Relaxed surfaces of RbB3O5 (P212121)

Miller indices refer to the conventional cell with roughly a = 8.2 Å, b = 10.1 Å, c = 5.4 Å. A slab's termination, or an adsorbate's site, needn't be the most stable one. Unless it was free, the lattice is the bulk crystal's, which may come from another functional.

A (011) slab (60 B, 100 O and 20 Rb atoms), relaxed in r2SCAN with the first 54 atoms held:
180
Lattice="8.2115 0 0 0 11.5134 0 0 0 42.0839" pbc="T T F"
O 0.402 1.214 17.204
B 1.275 2.396 17.215
O 3.704 7.001 17.22
O 7.783 9.033 17.464
O 4.1 2.724 17.671
Rb 5.787 5.175 18.084
Rb 2.425 10.909 18.128
O 1.88 2.514 18.544
B 7.276 9.536 18.616
B 3.17 2.9 18.71
O 5.986 9.923 18.782
Rb 6.531 1.527 19.199
Rb 1.681 7.261 19.242
O 8.206 9.712 19.655
O 3.677 3.404 19.862
O 7.809 5.436 20.107
B 5.381 10.04 20.112
O 4.508 11.222 20.123
O 6.332 7.276 20.426
O 4.534 8.866 20.42
B 0.476 4.483 20.547
O 1.798 4.757 20.556
B 5.041 7.63 20.652
B 7.735 10.039 20.926
O 2.308 11.234 20.937
O 0.005 3.249 20.992
B 2.83 3.811 21.006
B 6.936 6.111 21.078
O 4.111 6.673 21.092
O 6.413 10.201 21.147
B 3.63 11.396 21.158
B 0.935 2.291 21.432
O 5.904 5.165 21.528
B 4.582 5.439 21.537
O 0.429 1.056 21.664
O 2.226 2.646 21.658
O 3.704 4.486 21.977
O 0.402 10.213 21.961
B 1.275 11.395 21.972
O 7.783 6.518 22.221
O 4.1 0.209 22.429
Rb 5.787 2.66 22.841
Rb 2.425 8.394 22.885
O 1.88 11.512 23.301
B 7.276 7.021 23.374
B 3.17 0.385 23.468
O 5.986 7.408 23.54
Rb 1.681 4.746 24
Rb 6.531 10.526 23.956
O 8.206 7.198 24.412
O 3.677 0.889 24.62
O 7.809 2.921 24.864
B 5.381 7.525 24.869
O 4.508 8.707 24.88
O 8.025 4.171 8.054
Rb 2.414 3.411 8.886
Rb 6.596 6.382 8.984
B 7.431 3.649 9.093
O 6.045 3.626 9.298
O 0.005 3.29 10.25
O 7.851 10.608 10.517
B 5.42 3.645 10.594
O 4.49 4.824 10.6
B 0.464 9.626 10.842
O 4.56 2.452 10.872
O 1.835 9.861 10.936
O 6.375 0.902 11.003
B 5.076 1.226 11.129
O 0.029 8.321 11.134
O 2.281 4.822 11.419
O 4.142 0.233 11.54
B 7.715 3.612 11.473
B 6.973 11.214 11.514
B 3.61 4.993 11.621
O 6.388 3.81 11.687
B 2.594 9.062 11.732
B 0.861 7.401 11.771
O 5.941 10.206 11.892
B 4.645 10.519 11.869
O 0.394 6.183 12.039
O 2.13 7.833 12.153
O 3.791 9.459 12.23
B 1.246 4.999 12.448
O 0.366 3.847 12.534
O 7.794 11.491 12.732
O 4.072 5.354 12.893
Rb 2.361 1.928 13.181
Rb 5.934 7.646 13.194
O 1.84 5.222 13.762
B 7.274 0.508 13.862
B 3.149 5.526 13.93
O 5.984 0.9 14.029
Rb 6.465 4.043 14.456
Rb 1.656 9.88 14.731
O 8.199 0.7 14.908
O 3.671 5.973 15.099
O 7.804 7.952 15.344
B 5.376 1.037 15.35
O 4.497 2.21 15.358
O 6.331 9.787 15.67
O 4.528 11.372 15.669
B 0.471 7 15.793
O 1.787 7.298 15.831
B 5.042 10.141 15.898
B 7.728 1.043 16.171
O 2.302 2.233 16.177
O 0.003 5.764 16.228
B 2.827 6.342 16.249
B 6.931 8.622 16.32
O 4.111 9.182 16.335
O 6.406 1.205 16.393
B 3.624 2.392 16.395
B 0.936 4.806 16.666
O 5.906 7.678 16.777
B 4.584 7.948 16.78
O 0.43 3.574 16.911
O 2.228 5.163 16.88
O 6.334 4.758 25.204
O 4.535 6.348 25.173
B 0.478 1.974 25.304
O 1.8 2.243 25.307
B 5.042 5.115 25.418
O 0.006 0.74 25.749
B 7.73 7.53 25.689
O 2.301 8.717 25.691
B 2.825 1.299 25.764
B 6.932 3.579 25.835
O 4.109 4.157 25.856
O 6.408 7.689 25.907
B 3.622 8.879 25.913
B 0.936 11.294 26.186
O 5.893 2.624 26.253
B 4.577 2.921 26.291
O 2.225 0.134 26.414
O 0.423 10.063 26.415
O 3.698 1.97 26.74
O 0.391 7.712 26.726
B 1.271 8.885 26.734
O 7.777 3.949 26.985
O 4.094 9.221 27.176
Rb 5.762 0.042 27.353
Rb 2.359 5.878 27.628
O 1.878 9.022 28.055
B 7.255 4.396 28.154
B 3.168 9.414 28.222
O 5.946 4.7 28.322
Rb 1.828 2.276 28.89
Rb 6.467 7.993 28.903
O 8.177 4.568 29.191
O 3.688 9.944 29.352
O 4.472 6.074 29.55
B 5.352 4.923 29.636
O 7.897 0.463 29.854
O 6.236 2.089 29.931
O 4.5 3.738 30.045
B 0.539 10.916 30.215
O 1.835 11.229 30.192
B 4.967 2.521 30.313
B 6.7 0.86 30.352
O 2.283 6.112 30.397
B 7.716 4.929 30.463
O 0.036 9.689 30.544
B 3.609 6.31 30.611
B 2.867 10.221 30.57
O 6.386 5.1 30.665
O 4.135 1.601 30.95
B 0.97 8.696 30.955
O 5.941 0.06 31.148
O 2.269 9.019 31.081
B 4.569 0.296 31.242
O 0.455 7.469 31.212
O 0.384 5.097 31.484
B 1.315 6.277 31.49
O 3.745 10.827 31.567
O 4.111 6.632 31.834
O 1.939 6.296 32.786
B 3.325 6.272 32.991
Rb 2.49 3.54 33.1
Rb 6.52 6.511 33.198
O 3.919 5.751 34.03

A (001) slab (36 B, 60 O and 12 Rb atoms), relaxed in r2SCAN with the first 34 atoms held:
108
Lattice="8.2115 0 0 0 10.1786 0 0 0 34.6846" pbc="T T F"
O 2.226 0.786 14.933
O 4.508 7.651 14.949
O 8.206 6.097 15.241
B 5.381 6.601 15.491
O 2.308 8.042 15.663
O 0.429 9.562 15.682
B 3.63 8.288 15.783
Rb 5.787 1.352 15.973
Rb 1.681 3.737 16.022
B 7.735 6.98 16.211
O 4.534 5.706 16.312
O 6.413 7.226 16.331
B 1.275 8.667 16.503
O 4.1 9.171 16.753
O 0.402 7.617 17.046
O 6.332 4.303 17.061
B 5.041 4.722 17.095
O 7.809 2.528 17.639
O 1.88 9.393 17.623
B 3.17 9.812 17.589
O 4.111 4.081 17.931
B 6.936 3.578 18.182
O 3.677 0.617 18.372
O 1.798 2.137 18.353
B 0.476 1.891 18.473
Rb 2.425 6.441 18.712
Rb 6.531 8.827 18.663
B 4.582 3.198 18.902
O 5.904 2.952 19.022
O 7.783 4.472 19.003
B 2.83 1.511 19.193
O 0.005 1.008 19.444
O 3.704 2.561 19.736
O 5.986 5.875 19.752
O 7.989 4.76 8.248
Rb 2.367 5.692 8.619
B 7.328 5.714 8.848
O 5.959 5.754 9.103
O 8.08 6.841 9.391
O 4.402 7.557 9.539
Rb 6.948 2.716 9.558
B 5.354 6.563 10.131
O 2.256 8.248 10.142
B 3.646 8.336 10.31
B 7.554 7.519 10.434
O 6.327 7.317 10.932
O 4.514 5.737 11.033
O 0.088 8.491 11.119
B 1.406 8.785 11.071
O 4.106 9.217 11.283
O 6.321 4.319 11.738
B 5.036 4.755 11.813
O 1.886 9.6 12.062
B 3.24 9.907 12.133
O 7.822 2.537 12.253
O 4.133 4.132 12.676
B 6.945 3.557 12.828
O 3.715 0.607 13.011
O 1.83 2.143 12.972
B 0.505 1.912 13.074
Rb 6.353 9.035 13.223
Rb 2.398 6.21 13.408
B 4.608 3.193 13.575
O 5.924 2.92 13.674
O 7.786 4.447 13.666
B 2.834 1.527 13.829
O 0.024 1.014 14.046
O 3.72 2.541 14.395
B 7.27 5.443 14.42
O 5.984 5.871 14.377
B 0.932 0.374 14.898
B 7.279 5.463 19.786
B 0.942 0.353 20.265
O 2.228 0.782 20.307
O 4.491 7.631 20.289
O 8.188 6.103 20.638
B 5.378 6.616 20.856
O 2.288 8.009 21.01
O 0.426 9.537 21.019
B 3.604 8.282 21.11
Rb 5.814 1.121 21.277
Rb 1.858 3.945 21.461
B 7.707 7.001 21.61
O 4.497 5.696 21.673
O 6.381 7.232 21.713
B 1.267 8.646 21.857
O 4.078 9.222 22.009
O 0.389 7.627 22.432
O 6.325 4.51 22.623
B 4.971 4.818 22.551
O 1.891 9.409 22.946
B 3.176 9.844 22.872
O 4.105 4.128 23.402
O 8.123 3.401 23.565
B 6.806 3.695 23.613
O 3.698 0.648 23.652
O 1.885 2.228 23.753
B 0.658 2.43 24.25
B 4.566 3.247 24.374
O 5.955 3.159 24.543
B 2.858 1.474 24.554
O 3.81 2.467 25.146
Rb 1.264 7.805 25.127
O 0.132 1.752 25.294
O 2.252 0.665 25.581
B 0.883 0.625 25.837
Rb 5.845 0.603 26.066
O 0.222 9.849 26.436

A (101) slab (36 B, 60 O and 12 Rb atoms), relaxed in r2SCAN with the first 62 atoms held:
108
Lattice="9.8176 0 0 0 10.1786 0 0 0 32.3121" pbc="T T F"
B 7.072 8.288 12.34
O -0.001 5.875 12.451
O 1.913 4.472 12.809
B 2.96 1.891 12.862
O 4.6 9.393 12.921
B 8.697 6.601 13.057
B 1.06 5.456 13.186
O 7.539 5.706 13.279
O 2.034 1.008 13.416
O 6.934 9.171 13.41
O 4.131 2.137 13.486
B 5.698 9.812 13.6
Rb 8.772 1.352 13.681
Rb 4.459 6.441 14.13
B 7.533 4.722 14.212
O 9.1 7.226 14.325
O 6.297 4.081 14.401
O 1.38 6.097 14.395
O 5.692 0.617 14.532
B 2.354 0.367 14.625
B 4.534 1.511 14.755
O 8.631 4.303 14.891
B 0.454 6.98 14.949
O 1.501 9.562 15.002
O 3.415 0.786 15.361
B 6.159 3.198 15.471
O 4.967 2.561 15.687
Rb 2.362 3.737 15.973
O 3.083 8.042 16.016
O 0.731 7.617 16.128
O 9.551 2.528 16.184
B 8.523 3.578 16.159
B 1.759 8.667 16.153
O 7.199 2.952 16.296
Rb 7.92 8.827 16.339
O 5.315 7.651 16.625
B 4.123 8.288 16.841
O 6.867 5.875 16.952
O 8.781 4.472 17.31
B 0.011 1.891 17.363
O 1.651 9.393 17.421
B 5.748 6.601 17.557
B 7.928 5.456 17.687
O 4.589 5.706 17.78
O 8.902 1.008 17.917
O 3.985 9.171 17.911
O 1.182 2.137 17.987
B 2.748 9.812 18.1
Rb 5.823 1.352 18.182
Rb 1.51 6.441 18.631
B 4.584 4.722 18.712
O 6.151 7.226 18.826
O 3.348 4.081 18.902
O 8.248 6.097 18.896
O 2.743 0.617 19.033
B 9.222 0.367 19.126
B 1.585 1.511 19.256
O 5.682 4.303 19.392
B 7.322 6.98 19.45
O 8.369 9.562 19.503
O 0.465 0.786 19.861
B 3.21 3.198 19.972
O 2.933 5.553 8.18
O 5.219 4.774 8.494
B 4.27 5.624 8.643
O 0.633 5.633 8.856
B 1.921 6.127 8.861
Rb 7.448 6.111 9.379
O 4.501 6.82 9.468
O 2.161 7.27 9.654
B 0.538 4.576 9.772
O 9.149 3.977 9.974
B 3.472 7.491 9.989
O 1.677 4.255 10.424
Rb 5.312 2.931 10.553
O 3.656 8.434 11.013
B 8.998 3.038 11.063
O 7.876 2.394 11.281
O 5.995 8.139 11.469
O 2.681 2.509 11.691
B 1.605 3.512 11.669
Rb 0.915 9.07 11.696
B 4.765 8.662 11.757
O 0.317 2.88 11.857
O 8.22 7.643 12.096
O 2.062 2.554 20.216
O 0.147 7.97 20.455
B 5.517 3.572 20.555
Rb 9.367 3.98 20.616
O 7.601 7.598 20.621
B 8.677 8.601 20.643
O 4.287 3.05 20.843
O 2.405 7.483 21.031
B 1.284 8.128 21.249
O 6.626 3.345 21.299
Rb 4.97 8.02 21.759
O 8.605 9.345 21.888
B 6.81 2.402 22.323
O 1.133 9.067 22.338
B 9.744 9.665 22.54
O 8.12 2.181 22.658
O 5.781 1.731 22.844
Rb 2.834 1.021 22.933
O 9.649 0.543 23.456
B 8.361 1.037 23.451
B 6.012 0.534 23.669
O 5.062 9.864 23.818
O 7.349 0.463 24.132

A (101) slab (60 B, 100 O and 20 Rb atoms), relaxed in r2SCAN with the first 62 atoms held:
180
Lattice="9.8176 0 0 0 10.1786 0 0 0 41.3136" pbc="T T F"
B 4.123 8.288 16.841
O 6.867 5.875 16.952
O 8.781 4.472 17.31
B 0.011 1.891 17.363
O 1.651 9.393 17.421
B 5.748 6.601 17.557
B 7.928 5.456 17.687
O 4.589 5.706 17.78
O 8.902 1.008 17.917
O 3.985 9.171 17.911
O 1.182 2.137 17.987
B 2.748 9.812 18.1
Rb 5.823 1.352 18.182
Rb 1.51 6.441 18.631
B 4.584 4.722 18.712
O 6.151 7.226 18.826
O 3.348 4.081 18.902
O 8.248 6.097 18.896
O 2.743 0.617 19.033
B 9.222 0.367 19.126
B 1.585 1.511 19.256
O 5.682 4.303 19.392
B 7.322 6.98 19.45
O 8.369 9.562 19.503
O 0.465 0.786 19.861
B 3.21 3.198 19.972
O 2.018 2.561 20.188
Rb 9.23 3.737 20.473
O 0.134 8.042 20.517
O 7.599 7.617 20.629
O 6.601 2.528 20.685
B 5.573 3.578 20.66
B 8.627 8.667 20.654
O 4.25 2.952 20.797
Rb 4.971 8.827 20.84
O 2.365 7.651 21.125
B 1.173 8.288 21.342
O 3.918 5.875 21.452
O 5.832 4.472 21.811
B 6.879 1.891 21.864
O 8.519 9.393 21.922
B 2.798 6.601 22.058
B 4.979 5.456 22.188
O 1.64 5.706 22.28
O 5.953 1.008 22.417
O 1.035 9.171 22.412
O 8.05 2.137 22.488
B 9.617 9.812 22.601
Rb 2.873 1.352 22.683
Rb 8.378 6.441 23.132
B 1.635 4.722 23.213
O 3.201 7.226 23.326
O 0.398 4.081 23.403
O 5.298 6.097 23.397
O 9.611 0.617 23.534
B 6.273 0.367 23.627
B 8.453 1.511 23.756
O 2.733 4.303 23.892
B 4.373 6.98 23.951
O 5.42 9.562 24.004
O 7.333 0.786 24.362
B 0.26 3.198 24.473
O 2.915 5.63 8.28
O 5.21 4.89 8.546
B 4.28 5.771 8.635
B 1.941 6.32 8.91
O 0.657 5.836 9.012
O 4.554 7.069 9.248
Rb 7.452 6.247 9.419
O 2.228 7.554 9.523
B 3.563 7.819 9.748
B 0.548 4.709 9.833
O 9.158 4.072 9.907
Rb 5.247 2.874 10.368
O 1.652 4.338 10.52
O 3.817 8.884 10.613
B 8.965 2.998 10.844
O 7.833 2.363 11.007
Rb 1.066 10.107 10.993
O 6.078 8.356 11.25
B 4.901 9.033 11.433
O 0.298 2.655 11.572
B 1.523 3.435 11.646
O 2.678 2.509 11.676
O 8.163 7.61 12.042
B 7.091 8.381 12.217
O 9.639 5.773 12.494
O 4.746 9.862 12.514
B 2.961 1.964 12.888
O 1.609 4.225 12.923
B 8.627 6.633 13.076
B 0.864 5.311 13.229
O 6.913 9.234 13.301
O 2.047 1.057 13.443
B 5.771 10.021 13.446
O 4.107 2.261 13.538
O 7.421 5.861 13.452
Rb 8.705 1.574 13.655
Rb 4.36 6.226 14.183
O 9.125 7.353 14.249
B 7.457 4.812 14.306
O 1.281 6.02 14.383
O 5.708 0.697 14.463
O 6.232 4.172 14.531
B 2.358 0.398 14.637
B 4.52 1.587 14.76
O 8.585 4.323 14.9
B 0.445 7.01 14.894
O 1.507 9.603 15.019
O 3.456 0.779 15.346
B 6.139 3.233 15.541
O 4.96 2.565 15.75
Rb 2.314 3.726 15.967
O 3.093 8.06 15.996
O 0.749 7.625 16.084
B 1.76 8.684 16.137
O 9.549 2.537 16.186
B 8.514 3.582 16.166
O 7.201 2.938 16.32
Rb 7.942 8.84 16.318
O 5.312 7.645 16.621
O 8.889 2.555 24.693
Rb 6.259 3.751 24.995
O 7 8.027 24.993
O 4.652 7.626 25.127
B 5.687 8.671 25.147
O 3.634 2.535 25.229
B 2.623 3.595 25.176
O 1.29 2.971 25.318
Rb 2.069 8.815 25.347
O 9.241 7.654 25.563
B 8.062 8.322 25.773
O 0.928 5.869 25.967
O 2.876 4.513 26.295
B 3.939 1.921 26.419
O 5.616 9.413 26.413
B 9.681 6.677 26.553
B 2.025 5.487 26.677
O 7.969 9.261 26.783
O 3.102 0.931 26.931
O 8.493 5.786 26.851
B 6.743 9.902 27.007
Rb 0.023 1.137 27.13
O 5.076 2.264 27.065
Rb 5.496 6.664 27.658
O 0.276 7.35 27.775
O 6.779 0.772 27.862
B 8.43 4.932 27.868
O 2.336 6.146 27.87
O 7.288 4.144 28.012
B 3.519 0.222 28.085
B 5.573 1.544 28.238
B 1.422 7.054 28.425
O 2.774 9.314 28.39
O 4.562 0.684 28.82
O 9.455 4.773 28.799
B 7.11 3.291 29.096
O 6.037 2.52 29.271
O 1.705 7.598 29.638
O 4.085 7.744 29.741
B 2.861 8.524 29.668
B 9.299 3.943 29.881
O 8.123 3.267 30.064
Rb 3.317 5.018 30.321
O 6.368 7.452 30.307
B 5.235 8.087 30.469
O 0.566 3.795 30.701
O 2.731 9.427 30.794
Rb 8.954 7.963 30.945
O 5.043 9.162 31.407
B 3.835 9.798 31.48
B 0.82 2.729 31.566
O 2.155 2.464 31.791
Rb 6.749 1.157 31.895
O 9.647 1.98 32.066
O 3.726 0.747 32.302
B 2.442 1.231 32.404
B 0.103 0.681 32.678
O 8.99 9.979 32.768
O 1.468 0.541 33.033
